Relaxed structures from a DFT study of Al substituting for Ti at the coincidence interface of C54 TiSi2(001) with Si-terminated 3C-SiC(111)

They can include metastable forms and reference structures, such as a clean host or a free molecule. Learned potentials proposed many of the starting structures, and made any amorphous part.

A periodic cell (AlC28Si70Ti20), relaxed in r2SCAN with the first 23 atoms held:
119
Lattice="7.1153 4.1324 0 -7.1577 4.1324 0 -0.29 -1.2874 25.1803" pbc="T T T"
Si -1.06 2.913 21.237
Si 0.956 5.28 21.221
Si -0.024 -0.039 21.256
Si 2.013 2.316 21.264
Si -4.133 3.515 21.3
Si 4.022 4.667 21.301
Si -2.12 5.855 21.264
C 3.356 1.147 21.791
C 0.277 1.771 21.862
C -2.76 2.281 21.937
C -5.852 2.922 21.937
C 5.426 3.492 21.93
C 2.333 4.121 21.936
C -0.731 4.649 21.858
Ti -1.344 1.059 23.666
Si -1.376 4.418 23.725
Si 1.046 -0.406 23.824
Si 0.933 2.021 23.757
Si 5.71 2.688 23.832
Si -3.173 2.805 23.844
Si 2.775 3.618 23.831
Ti 0.907 5.341 23.764
Ti 3.352 1.139 23.972
Ti 0.051 4.47 0.619
Si -2.332 2.981 0.738
Ti -4.616 4.445 0.74
Ti 4.738 4.488 0.737
Si 0.114 1.73 0.774
Si 2.471 5.942 0.757
Si 0 7.208 0.798
Si 2.385 3.048 0.889
Si -2.278 5.897 0.891
Ti 0.09 0.329 2.916
Si -2.245 1.709 2.914
Si 2.479 1.692 2.917
Si -4.735 3.074 2.914
Si 0.031 3.076 2.854
Si 4.81 3.101 2.92
Ti -2.309 4.428 2.906
Ti 2.44 4.49 2.918
Si 0.101 5.837 2.866
Si -1.145 0.972 5.024
Ti -3.499 2.376 5.04
Ti 1.251 2.372 5.018
Si -5.847 3.756 5.037
Si -1.08 3.779 5.019
Si 3.651 3.756 5.04
Si -3.535 5.117 5.041
Si 1.2 5.103 5.044
Ti -1.133 6.5 5.019
Ti -1.126 2.367 7.127
Si 6.072 3.769 7.143
Si -1.172 5.103 7.147
Si 1.24 0.947 7.151
Ti 3.638 2.371 7.184
Si 1.297 3.749 7.151
Si -3.497 3.772 7.181
Si 3.607 5.097 7.154
Ti 1.244 6.491 7.185
Si 0.166 1.799 9.177
Si -2.348 2.988 9.249
Ti 0.068 4.405 9.283
Ti 4.858 4.414 9.258
Si -2.3 5.774 9.295
Si 2.484 5.756 9.302
Si -0.062 7.052 9.3
Si 2.42 3.035 9.375
Ti -4.744 4.411 9.382
Si 0.192 0.383 11.2
Si -2.472 1.595 11.382
Si -0.037 3.092 11.438
Ti -2.341 4.348 11.401
Si 2.602 1.751 11.467
Si -4.478 2.9 11.469
Al 4.868 2.95 11.464
Si 0.078 5.646 11.46
Ti 2.39 4.386 11.608
Si 0.001 0.003 13.687
Si 2.021 2.284 13.721
Si -1.043 2.997 13.713
Si 4.083 4.761 13.689
Si -2.128 5.796 13.736
Si -4.116 3.519 13.765
Si 0.905 5.349 13.752
C 2.33 4.131 14.229
C 0.299 1.762 14.334
C 5.407 3.509 14.276
C -2.734 2.367 14.389
C -5.83 2.957 14.38
C -0.723 4.718 14.438
C -3.806 5.283 14.443
Si 0.304 1.749 16.237
Si 5.397 3.517 16.212
Si 2.33 4.119 16.195
Si -2.751 2.347 16.26
Si -5.829 2.942 16.262
Si -0.735 4.708 16.29
Si -3.799 5.288 16.292
C -4.459 1.743 16.848
C 3.694 2.947 16.841
C 0.64 3.52 16.85
C 1.659 0.57 16.89
C -1.393 1.15 16.852
C -2.433 4.11 16.901
C -0.407 6.483 16.876
Si -1.397 1.144 18.748
Si 3.694 2.931 18.748
Si 0.633 3.505 18.742
Si 1.667 0.564 18.773
Si -4.45 1.735 18.75
Si -2.44 4.103 18.774
Si -0.412 6.478 18.755
C -0.031 -0.023 19.378
C 1.99 2.348 19.366
C -1.078 2.913 19.356
C -4.135 3.488 19.39
C 4.028 4.686 19.393
C 0.961 5.283 19.359
C -2.095 5.884 19.368

A periodic cell (AlC28Si70Ti20), relaxed in r2SCAN with the first 23 atoms held:
119
Lattice="7.1153 4.1324 0 -7.1577 4.1324 0 -0.29 -1.2874 25.1803" pbc="T T T"
Si -1.06 2.913 21.237
Si 0.956 5.28 21.221
Si -0.024 -0.039 21.256
Si 2.013 2.316 21.264
Si -4.133 3.515 21.3
Si 4.022 4.667 21.301
Si -2.12 5.855 21.264
C 3.356 1.147 21.791
C 0.277 1.771 21.862
C -2.76 2.281 21.937
C -5.852 2.922 21.937
C 5.426 3.492 21.93
C 2.333 4.121 21.936
C -0.731 4.649 21.858
Ti -1.344 1.059 23.666
Si -1.376 4.418 23.725
Si 1.046 -0.406 23.824
Si 0.933 2.021 23.757
Si 5.71 2.688 23.832
Si -3.173 2.805 23.844
Si 2.775 3.618 23.831
Ti 0.907 5.341 23.764
Ti 3.352 1.139 23.972
Ti 0.03 4.485 0.616
Si -2.354 2.996 0.734
Ti -4.636 4.468 0.742
Ti 4.716 4.508 0.727
Si 0.092 1.754 0.774
Si 2.449 5.959 0.756
Si -0.021 7.229 0.79
Si 2.363 3.073 0.885
Si -2.301 5.917 0.891
Ti -0.003 0.358 2.908
Si -2.333 1.738 2.904
Si 2.377 1.73 2.918
Si -4.836 3.111 2.902
Si -0.063 3.107 2.852
Si 4.714 3.135 2.909
Ti -2.406 4.46 2.899
Ti 2.339 4.528 2.915
Si 0.004 5.872 2.861
Si -1.244 1.023 5.004
Ti -3.598 2.442 5.012
Ti 1.144 2.439 5.025
Si -5.951 3.813 5.046
Si -1.183 3.844 5.014
Si 3.547 3.818 5.025
Si -3.652 5.177 5.028
Ti -1.241 6.547 5.011
Si 1.093 5.183 5.053
Si 1.075 1.022 7.149
Ti -1.281 2.436 7.091
Si 5.885 3.823 7.106
Si 3.402 5.185 7.097
Ti 3.461 2.447 7.172
Si -3.638 3.848 7.155
Si 1.065 3.844 7.182
Si -1.346 5.164 7.186
Ti 1.044 6.577 7.246
Si -0.093 1.72 9.199
Si -2.559 2.981 9.171
Ti 4.586 4.455 9.178
Si 2.133 3.076 9.328
Si 2.318 5.814 9.317
Si -2.475 5.96 9.271
Ti -4.86 4.455 9.38
Ti -0.158 4.473 9.423
Si -0.233 7.399 9.388
Si 2.905 1.975 11.309
Al -2.275 4.417 11.266
Si 0.621 0.32 11.424
Si -2.402 1.432 11.368
Si -0.232 2.839 11.478
Si -4.429 2.945 11.508
Ti 5.401 2.992 11.563
Ti 2.372 4.396 11.618
Si 0.348 5.817 11.576
Si 0.127 -0.056 13.732
Si 2.098 2.266 13.677
Si 4.164 4.706 13.682
Si -2.016 5.754 13.721
Si -0.928 2.908 13.765
Si -4.067 3.452 13.786
Si 0.987 5.287 13.808
C 5.493 3.463 14.26
C 2.422 4.082 14.252
C 0.407 1.708 14.385
C -2.651 2.315 14.369
C -5.749 2.883 14.449
C -0.662 4.648 14.441
C -3.725 5.232 14.379
Si 5.453 3.475 16.206
Si 2.393 4.078 16.208
Si 0.374 1.71 16.264
Si -2.693 2.304 16.254
Si -5.769 2.895 16.299
Si -0.686 4.662 16.294
Si -3.744 5.248 16.258
C -1.339 1.111 16.85
C 3.748 2.902 16.833
C 1.724 0.534 16.9
C -4.397 1.701 16.864
C 0.695 3.49 16.861
C -2.389 4.073 16.889
C -0.361 6.442 16.88
Si -1.367 1.121 18.748
Si 3.725 2.904 18.747
Si 0.663 3.487 18.748
Si 1.705 0.543 18.779
Si -4.413 1.71 18.76
Si -2.414 4.081 18.769
Si -0.385 6.455 18.758
C -0.003 -0.042 19.376
C 2.017 2.331 19.366
C -1.054 2.895 19.352
C -4.107 3.469 19.393
C 4.057 4.663 19.394
C 0.987 5.266 19.361
C -2.071 5.863 19.367

A periodic cell (AlC28Si70Ti20), relaxed in r2SCAN with the first 23 atoms held:
119
Lattice="7.1153 4.1324 0 -7.1577 4.1324 0 -0.29 -1.2874 25.1803" pbc="T T T"
Si -1.06 2.913 21.237
Si 0.956 5.28 21.221
Si -0.024 -0.039 21.256
Si 2.013 2.316 21.264
Si -4.133 3.515 21.3
Si 4.022 4.667 21.301
Si -2.12 5.855 21.264
C 3.356 1.147 21.791
C 0.277 1.771 21.862
C -2.76 2.281 21.937
C -5.852 2.922 21.937
C 5.426 3.492 21.93
C 2.333 4.121 21.936
C -0.731 4.649 21.858
Ti -1.344 1.059 23.666
Si -1.376 4.418 23.725
Si 1.046 -0.406 23.824
Si 0.933 2.021 23.757
Si 5.71 2.688 23.832
Si -3.173 2.805 23.844
Si 2.775 3.618 23.831
Ti 0.907 5.341 23.764
Ti 3.352 1.139 23.972
Ti 0.052 4.485 0.62
Si -2.336 2.999 0.742
Ti -4.621 4.462 0.746
Ti 4.738 4.506 0.739
Si 0.115 1.747 0.78
Si 2.473 5.958 0.757
Si -0.007 7.227 0.798
Si 2.383 3.067 0.892
Si -2.28 5.909 0.896
Ti 0.062 0.352 2.925
Si -2.269 1.742 2.914
Si 2.445 1.719 2.924
Si -4.767 3.092 2.915
Si 0.002 3.102 2.865
Si 4.783 3.123 2.919
Ti -2.335 4.452 2.923
Ti 2.407 4.518 2.923
Si 0.078 5.864 2.866
Si -1.183 1.016 5.03
Ti -3.515 2.432 5.05
Ti 1.23 2.419 5.04
Si -5.866 3.793 5.045
Si -1.1 3.819 5.042
Si 3.641 3.816 5.042
Si -3.566 5.179 5.049
Ti -1.162 6.535 5.027
Si 1.173 5.157 5.061
Si 6.07 3.814 7.11
Si 3.443 5.168 7.118
Si 1.206 0.986 7.156
Ti -1.144 2.394 7.164
Ti 3.609 2.452 7.213
Si -3.555 3.842 7.179
Si 1.249 3.801 7.175
Si -1.228 5.169 7.182
Ti 1.149 6.555 7.266
Si 0.218 1.852 9.186
Si -2.387 3.112 9.206
Al 4.721 4.433 9.171
Ti 0.024 4.449 9.31
Si 2.318 3.04 9.392
Ti -4.74 4.477 9.419
Si -2.338 5.857 9.374
Si 2.329 5.869 9.38
Si -0.078 7.198 9.497
Si 0.525 0.555 11.281
Si -2.427 1.617 11.368
Si 3.105 1.965 11.43
Si 0.071 3.06 11.445
Ti -2.251 4.286 11.365
Si -4.446 2.955 11.509
Si 0.104 5.635 11.546
Ti 2.366 4.429 11.62
Ti 5.433 3.316 11.661
Si 0.058 -0.042 13.698
Si 2.064 2.301 13.665
Si -1.015 2.954 13.711
Si 4.095 4.731 13.685
Si -2.093 5.752 13.706
Si -4.105 3.491 13.774
Si 0.946 5.314 13.79
C 5.431 3.47 14.235
C 0.343 1.736 14.315
C 2.367 4.109 14.262
C -2.709 2.332 14.374
C -5.802 2.918 14.417
C -0.7 4.677 14.437
C -3.786 5.262 14.412
Si 0.331 1.727 16.227
Si 5.415 3.488 16.193
Si 2.353 4.097 16.207
Si -2.734 2.319 16.254
Si -5.809 2.917 16.28
Si -0.72 4.679 16.288
Si -3.782 5.269 16.273
C -1.372 1.124 16.834
C 3.715 2.923 16.836
C 0.658 3.499 16.85
C 1.68 0.552 16.888
C -4.438 1.721 16.86
C -2.421 4.087 16.889
C -0.395 6.458 16.871
Si -1.386 1.129 18.74
Si 3.707 2.917 18.747
Si 0.642 3.491 18.741
Si 1.679 0.554 18.771
Si -4.437 1.722 18.755
Si -2.433 4.089 18.768
Si -0.405 6.465 18.753
C -0.022 -0.034 19.374
C 2 2.338 19.364
C -1.071 2.9 19.35
C -4.127 3.479 19.39
C 4.039 4.674 19.391
C 0.968 5.272 19.358
C -2.087 5.871 19.366

A periodic cell (AlC28Si70Ti20), relaxed in r2SCAN with the first 23 atoms held:
119
Lattice="7.1153 4.1324 0 -7.1577 4.1324 0 -0.29 -1.2874 25.1803" pbc="T T T"
Si -1.06 2.913 21.237
Si 0.956 5.28 21.221
Si -0.024 -0.039 21.256
Si 2.013 2.316 21.264
Si -4.133 3.515 21.3
Si 4.022 4.667 21.301
Si -2.12 5.855 21.264
C 3.356 1.147 21.791
C 0.277 1.771 21.862
C -2.76 2.281 21.937
C -5.852 2.922 21.937
C 5.426 3.492 21.93
C 2.333 4.121 21.936
C -0.731 4.649 21.858
Ti -1.344 1.059 23.666
Si -1.376 4.418 23.725
Si 1.046 -0.406 23.824
Si 0.933 2.021 23.757
Si 5.71 2.688 23.832
Si -3.173 2.805 23.844
Si 2.775 3.618 23.831
Ti 0.907 5.341 23.764
Ti 3.352 1.139 23.972
Ti 0.085 4.521 0.613
Si -2.301 3.025 0.735
Ti -4.587 4.489 0.73
Ti 4.763 4.533 0.729
Si 2.5 5.989 0.742
Si 0.137 1.779 0.762
Si 0.026 7.259 0.79
Si 2.411 3.093 0.882
Si -2.252 5.941 0.88
Si 0.068 3.141 2.843
Ti 0.129 0.393 2.898
Si -2.205 1.766 2.896
Si 2.522 1.751 2.9
Si -4.699 3.133 2.897
Si 4.856 3.16 2.906
Ti -2.271 4.487 2.891
Ti 2.474 4.553 2.897
Si 0.133 5.902 2.852
Si -1.076 1.082 5.003
Ti -3.433 2.493 5.011
Ti 1.312 2.477 4.994
Si -5.778 3.866 5.013
Si -1.018 3.9 5.004
Si 3.703 3.855 5.002
Si -3.48 5.218 5.018
Si 1.267 5.222 5.02
Ti -1.072 6.604 5.015
Si 1.315 1.069 7.127
Ti -1.056 2.496 7.097
Ti 3.74 2.483 7.146
Si 1.369 3.877 7.107
Si 6.133 3.896 7.127
Si 3.689 5.208 7.086
Si -3.425 3.896 7.161
Si -1.125 5.218 7.164
Ti 1.279 6.621 7.169
Si 0.22 1.948 9.137
Si 2.474 3.089 9.218
Si -2.207 3.164 9.243
Ti 4.911 4.586 9.209
Si 2.655 6.019 9.156
Ti 0.206 4.583 9.268
Ti -4.647 4.574 9.4
Si -2.223 6.017 9.386
Si -0.041 7.235 9.363
Si 0.388 0.605 11.103
Al 2.582 4.581 11.231
Si -2.336 1.782 11.362
Si 0.115 3.181 11.385
Ti -2.18 4.46 11.384
Si 2.964 2.034 11.475
Si -4.409 3.107 11.49
Si 0.217 5.739 11.563
Ti 5.347 3.374 11.798
Si -0.005 -0.069 13.725
Si 2.037 2.271 13.712
Si -1.077 2.934 13.712
Si 4.008 4.703 13.717
Si -4.156 3.476 13.799
Si 0.909 5.263 13.794
Si -2.129 5.726 13.752
C 0.294 1.71 14.312
C 5.37 3.453 14.26
C 2.312 4.071 14.33
C -2.767 2.309 14.392
C -5.848 2.89 14.42
C -3.82 5.228 14.45
C -0.738 4.647 14.461
Si 0.293 1.71 16.233
Si 5.374 3.474 16.21
Si 2.315 4.071 16.239
Si -2.772 2.302 16.269
Si -5.843 2.896 16.285
Si -0.752 4.655 16.305
Si -3.811 5.246 16.298
C -1.407 1.108 16.845
C 1.645 0.534 16.895
C -4.472 1.704 16.877
C 3.685 2.901 16.862
C 0.621 3.475 16.874
C -2.45 4.067 16.911
C -0.428 6.442 16.878
Si -1.405 1.119 18.746
Si 1.659 0.543 18.776
Si -4.457 1.713 18.763
Si 3.69 2.904 18.758
Si 0.62 3.477 18.753
Si -2.45 4.077 18.78
Si -0.424 6.454 18.757
C -0.039 -0.044 19.379
C 1.984 2.328 19.372
C -1.089 2.889 19.362
C -4.144 3.47 19.398
C 4.023 4.665 19.398
C 0.951 5.262 19.363
C -2.101 5.86 19.375

A periodic cell (AlC28Si70Ti20), relaxed in r2SCAN with the first 23 atoms held:
119
Lattice="7.1153 4.1324 0 -7.1577 4.1324 0 -0.29 -1.2874 25.1803" pbc="T T T"
Si -1.06 2.913 21.237
Si 0.956 5.28 21.221
Si -0.024 -0.039 21.256
Si 2.013 2.316 21.264
Si -4.133 3.515 21.3
Si 4.022 4.667 21.301
Si -2.12 5.855 21.264
C 3.356 1.147 21.791
C 0.277 1.771 21.862
C -2.76 2.281 21.937
C -5.852 2.922 21.937
C 5.426 3.492 21.93
C 2.333 4.121 21.936
C -0.731 4.649 21.858
Ti -1.344 1.059 23.666
Si -1.376 4.418 23.725
Si 1.046 -0.406 23.824
Si 0.933 2.021 23.757
Si 5.71 2.688 23.832
Si -3.173 2.805 23.844
Si 2.775 3.618 23.831
Ti 0.907 5.341 23.764
Ti 3.352 1.139 23.972
Ti 0.042 4.489 0.617
Si -2.343 2.998 0.737
Ti -4.624 4.467 0.743
Ti 4.726 4.512 0.729
Si 0.103 1.748 0.776
Si 2.462 5.961 0.758
Si -0.012 7.237 0.793
Si 2.372 3.073 0.887
Si -2.285 5.923 0.888
Si -0.025 3.105 2.845
Ti 0.035 0.357 2.925
Si -2.304 1.74 2.912
Si 2.419 1.73 2.92
Si -4.793 3.106 2.916
Si 4.737 3.136 2.909
Ti -2.373 4.463 2.897
Ti 2.376 4.526 2.919
Si 0.044 5.874 2.858
Si -1.208 1.03 5.021
Ti -3.554 2.439 5.043
Ti 1.182 2.424 5.022
Si -1.135 3.845 4.998
Si 3.586 3.823 5.045
Si -3.604 5.177 5.04
Ti -1.195 6.564 5
Si -5.903 3.788 5.066
Si 1.123 5.172 5.057
Ti -1.203 2.444 7.109
Si 1.246 3.814 7.135
Si 5.966 3.831 7.13
Si -1.377 5.184 7.069
Si 1.162 1.004 7.157
Ti 3.54 2.454 7.22
Si -3.579 3.834 7.187
Si 3.475 5.184 7.154
Ti 1.1 6.535 7.293
Al -0.213 4.412 9.116
Si 0.026 1.668 9.207
Si -2.514 2.972 9.225
Ti 4.702 4.492 9.218
Si 2.318 3.041 9.448
Ti -4.746 4.483 9.402
Si 2.397 5.844 9.402
Si -2.414 6.01 9.399
Si -0.132 7.43 9.473
Si 0.205 3.051 11.313
Ti -2.06 4.36 11.306
Si 0.739 0.44 11.417
Si -2.346 1.654 11.378
Si 3.131 1.915 11.445
Si -4.336 3.039 11.538
Si 0.253 5.617 11.459
Ti 5.487 3.265 11.72
Ti 2.481 4.415 11.683
Si 0.105 -0.064 13.734
Si 2.087 2.272 13.676
Si -1.017 2.926 13.693
Si 4.136 4.723 13.714
Si -2.069 5.735 13.717
Si -4.082 3.475 13.807
Si 0.979 5.317 13.782
C 5.466 3.455 14.245
C 0.36 1.729 14.316
C 2.393 4.095 14.254
C -2.689 2.32 14.404
C -0.67 4.655 14.415
C -3.759 5.247 14.425
C -5.768 2.9 14.454
Si 0.346 1.722 16.231
Si 5.435 3.478 16.201
Si 2.371 4.088 16.207
Si -2.715 2.31 16.27
Si -5.787 2.902 16.301
Si -0.7 4.665 16.278
Si -3.764 5.261 16.281
C -1.355 1.114 16.843
C 3.732 2.916 16.839
C 1.695 0.546 16.894
C -4.419 1.708 16.873
C 0.676 3.491 16.85
C -2.402 4.081 16.893
C -0.379 6.445 16.874
Si -1.374 1.123 18.745
Si 3.716 2.912 18.749
Si 0.652 3.487 18.742
Si 1.689 0.55 18.775
Si -4.426 1.715 18.762
Si -2.421 4.085 18.77
Si -0.397 6.457 18.755
C -0.013 -0.041 19.376
C 2.008 2.335 19.366
C -1.062 2.896 19.352
C -4.117 3.475 19.391
C 4.049 4.668 19.396
C 0.976 5.267 19.36
C -2.08 5.867 19.369

A periodic cell (AlC28Si70Ti20), relaxed in r2SCAN with the first 23 atoms held:
119
Lattice="7.1153 4.1324 0 -7.1577 4.1324 0 -0.29 -1.2874 25.1803" pbc="T T T"
Si -1.06 2.913 21.237
Si 0.956 5.28 21.221
Si -0.024 -0.039 21.256
Si 2.013 2.316 21.264
Si -4.133 3.515 21.3
Si 4.022 4.667 21.301
Si -2.12 5.855 21.264
C 3.356 1.147 21.791
C 0.277 1.771 21.862
C -2.76 2.281 21.937
C -5.852 2.922 21.937
C 5.426 3.492 21.93
C 2.333 4.121 21.936
C -0.731 4.649 21.858
Ti -1.344 1.059 23.666
Si -1.376 4.418 23.725
Si 1.046 -0.406 23.824
Si 0.933 2.021 23.757
Si 5.71 2.688 23.832
Si -3.173 2.805 23.844
Si 2.775 3.618 23.831
Ti 0.907 5.341 23.764
Ti 3.352 1.139 23.972
Ti 0.07 4.494 0.62
Si -2.316 3 0.74
Ti -4.6 4.466 0.74
Ti 4.756 4.51 0.739
Si 0.131 1.754 0.773
Si 2.492 5.962 0.755
Si 0.014 7.231 0.799
Si 2.401 3.075 0.895
Si -2.262 5.92 0.89
Ti 0.127 0.357 2.916
Si -2.2 1.741 2.911
Si 2.512 1.721 2.917
Si -4.702 3.098 2.917
Si 0.06 3.105 2.857
Si 4.849 3.129 2.923
Ti -2.273 4.457 2.904
Ti 2.469 4.522 2.931
Si 0.134 5.869 2.87
Si -1.09 1.007 5.023
Ti -3.445 2.429 5.04
Ti 1.296 2.424 5.022
Si -5.785 3.805 5.048
Si -1.031 3.847 5.023
Si 3.696 3.792 5.043
Si -3.503 5.155 5.039
Ti -1.09 6.543 5.037
Si 1.247 5.182 5.073
Si 1.29 1.01 7.135
Ti -1.061 2.417 7.116
Si 1.341 3.816 7.146
Si 3.683 5.152 7.133
Ti 3.699 2.417 7.199
Si -3.381 3.822 7.155
Si 6.136 3.81 7.16
Si -1.151 5.163 7.198
Ti 1.302 6.575 7.277
Si 0.167 1.845 9.203
Ti 4.874 4.453 9.241
Si -2.181 2.977 9.261
Si 2.425 3.102 9.35
Ti 0.139 4.454 9.3
Si 2.547 5.657 9.297
Al -4.598 4.412 9.358
Si -2.225 5.941 9.417
Si -0.107 7.11 9.435
Si 0.421 0.489 11.215
Si -2.506 1.617 11.381
Ti -2.378 4.31 11.372
Si 3.034 2.004 11.471
Si -4.537 2.931 11.507
Si -0.021 3.104 11.454
Si -0.001 5.63 11.524
Ti 2.306 4.419 11.62
Ti 5.346 3.309 11.801
Si -0.012 -0.037 13.706
Si 2.016 2.318 13.681
Si -1.065 2.968 13.704
Si 4.042 4.744 13.699
Si -2.139 5.75 13.738
Si -4.146 3.5 13.777
Si 0.894 5.323 13.782
C 0.295 1.741 14.307
C 5.371 3.472 14.26
C 2.314 4.124 14.276
C -2.752 2.344 14.383
C -5.848 2.93 14.405
C -0.741 4.682 14.448
C -3.835 5.264 14.419
Si 0.298 1.732 16.225
Si 5.378 3.494 16.199
Si 2.318 4.105 16.214
Si -2.763 2.327 16.26
Si -5.84 2.924 16.276
Si -0.749 4.684 16.294
Si -3.815 5.273 16.279
C -1.402 1.13 16.838
C 3.682 2.927 16.841
C 1.649 0.557 16.888
C -4.468 1.729 16.861
C 0.628 3.501 16.855
C -2.45 4.094 16.895
C -0.423 6.465 16.872
Si -1.402 1.132 18.742
Si 3.689 2.919 18.749
Si 0.625 3.493 18.744
Si 1.661 0.556 18.772
Si -4.455 1.727 18.756
Si -2.45 4.093 18.772
Si -0.421 6.468 18.753
C -0.037 -0.032 19.376
C 1.985 2.34 19.366
C -1.086 2.903 19.353
C -4.142 3.482 19.391
C 4.024 4.676 19.392
C 0.954 5.274 19.358
C -2.101 5.874 19.367

A slab (AlC28Si70Ti20, net moment 1 μB), relaxed in r2SCAN with the first 23 atoms held:
119
Lattice="7.1153 4.1324 0 -7.1577 4.1324 0 0 0 36.32" pbc="T T F"
Si 2.013 2.316 14.02
Si -1.06 2.913 13.993
Si 0.956 5.28 13.977
Si -2.12 5.855 14.02
Si -0.066 8.226 14.012
Si -4.133 3.515 14.056
Si 4.022 4.667 14.057
C -3.802 5.279 14.547
C 0.277 1.771 14.618
C -0.731 4.649 14.614
C -2.76 2.281 14.693
C 5.426 3.492 14.686
C 2.333 4.121 14.692
C 1.263 7.054 14.693
Ti -1.344 1.059 16.422
Si 0.933 2.021 16.514
Si -1.376 4.418 16.481
Ti 0.907 5.341 16.52
Si -3.173 2.805 16.6
Si 2.775 3.618 16.587
Si -6.112 3.726 16.58
Si -1.448 6.82 16.588
Ti -3.806 5.271 16.728
Si 2.006 2.318 6.502
Si -1.057 2.916 6.505
Si -4.112 3.499 6.5
Si 4.035 4.677 6.502
Si 0.969 5.273 6.504
Si -2.089 5.854 6.5
Si -0.063 8.226 6.504
C 0.304 1.733 7.104
C -2.753 2.316 7.103
C 5.397 3.494 7.098
C 2.332 4.092 7.1
C -0.728 4.682 7.11
C -3.79 5.271 7.102
C 1.302 7.046 7.101
Si 0.304 1.729 9.001
Si -2.756 2.318 8.999
Si 5.394 3.498 8.995
Si 2.331 4.09 8.998
Si -0.733 4.682 9.003
Si -3.792 5.273 8.999
Si 1.302 7.044 9
C -1.395 1.134 9.617
C 3.695 2.912 9.617
C 0.629 3.503 9.615
C -2.433 4.091 9.619
C -5.487 4.682 9.622
C 2.664 5.857 9.62
C -0.396 6.454 9.615
Si -1.398 1.135 11.507
Si 3.695 2.909 11.511
Si 0.625 3.494 11.501
Si -2.439 4.093 11.512
Si -5.484 4.684 11.516
Si 2.671 5.859 11.512
Si -0.405 6.46 11.501
C 1.986 2.336 12.121
C -1.083 2.905 12.113
C -4.131 3.482 12.143
C 0.964 5.272 12.117
C -2.089 5.87 12.121
C -0.07 8.229 12.126
C 4.029 4.672 12.152
Ti -0.23 3.203 18.558
Si -0.167 0.468 18.716
Si -2.611 1.714 18.68
Ti -4.899 3.178 18.684
Ti 4.454 3.221 18.68
Si 2.184 4.674 18.694
Si -0.288 5.941 18.738
Si 2.101 1.777 18.827
Si -2.56 4.631 18.83
Si -0.262 1.815 20.801
Ti -2.599 3.168 20.85
Si -0.192 4.581 20.806
Ti 2.152 3.23 20.854
Si -4.969 4.567 20.863
Si 4.581 4.584 20.864
Si 2.091 5.944 20.861
Si -2.636 5.97 20.866
Ti -0.245 7.336 20.86
Ti 0.967 1.133 22.97
Si -1.366 2.541 22.975
Si 3.365 2.523 22.98
Si -3.816 3.872 22.985
Si 0.918 3.865 22.971
Si 5.687 3.868 22.977
Ti -1.414 5.26 22.971
Ti 3.333 5.27 22.995
Si 0.984 6.661 22.977
Ti -1.411 1.13 25.091
Si 0.992 2.542 25.086
Si -3.77 2.551 25.13
Si -6.205 3.851 25.111
Si -1.458 3.854 25.104
Si 3.319 3.863 25.104
Ti -3.79 5.273 25.114
Ti 0.952 5.262 25.099
Si -1.381 6.66 25.112
Si -0.129 0.59 27.182
Si -2.608 1.78 27.237
Si 2.13 1.82 27.228
Ti 4.531 3.188 27.229
Si 2.158 4.579 27.226
Si -0.336 5.804 27.235
Ti -5.003 3.205 27.324
Ti -0.223 3.184 27.262
Si -2.605 4.578 27.28
Si -0.016 7.413 29.076
Si -4.409 4.882 29.321
Si 2.246 5.765 29.336
Ti -2.554 3.097 29.381
Ti 2.169 3.219 29.382
Si 4.474 4.65 29.369
Si -0.188 1.847 29.503
Al -2.084 5.946 29.515
Si -0.165 4.229 29.636
